Relaxed structures from a DFT study of the aqueous oxidation of the Si-Si bond of SiH(SiH3)2-SiH3 (a cluster model of silicon) by Cl2; 3 further explicit waters, one-step oxidation

They can include metastable forms and fragments. Learned potentials proposed many of the starting structures.

The reactants' complex (2 Cl, 16 H, 3 O and 4 Si atoms, singlet), relaxed in B3LYP-D4 in a continuum of water:
25
pbc="F F F"
Si -1.902 -0.283 -1.86
Si -1.051 -0.682 0.29
Si -1.07 1.33 1.496
Si -2.372 -2.276 1.392
Cl 2.414 0.15 2.078
Cl 1.631 -1.408 3.213
O 1.802 -0.918 -2.402
O 1.815 1.707 -1.559
O 3.286 1.983 0.699
H -1.171 0.831 -2.52
H -1.788 -1.494 -2.715
H -3.338 0.093 -1.77
H 0.335 -1.206 0.17
H -2.453 1.881 1.47
H -0.162 2.333 0.882
H -0.679 1.129 2.915
H -2.398 -3.558 0.639
H -3.767 -1.778 1.516
H -1.846 -2.544 2.757
H 2.647 -1.172 -2.805
H 1.703 -1.513 -1.642
H 1.793 0.764 -1.852
H 0.887 1.949 -1.42
H 2.958 2.778 1.148
H 2.726 1.902 -0.119

The products' complex (2 Cl, 16 H, 3 O and 4 Si atoms, singlet), relaxed in B3LYP-D4 in a continuum of water:
25
pbc="F F F"
Si -2.556 -1.371 -0.667
Si -1.692 0.329 0.701
Si -1.443 -0.237 2.965
Si 0.476 0.246 -3.114
Cl -3.206 1.873 0.684
Cl 0.517 -1.771 0.613
O 2.84 1.509 -0.344
O 1.408 -0.062 -1.763
O 2.423 0.367 1.813
H -3.891 -0.96 -1.187
H -2.735 -2.615 0.122
H -1.683 -1.654 -1.832
H -0.534 1.053 0.136
H -0.085 0.11 3.457
H -1.687 -1.685 3.177
H -2.433 0.522 3.779
H -0.799 0.902 -2.737
H 0.193 -1.015 -3.836
H 1.293 1.155 -3.946
H 3.783 1.44 -0.58
H 2.307 0.923 -0.997
H 1.081 -0.682 -1.054
H 1.926 0.915 2.444
H 1.8 -0.356 1.544
H 2.695 1.062 0.623
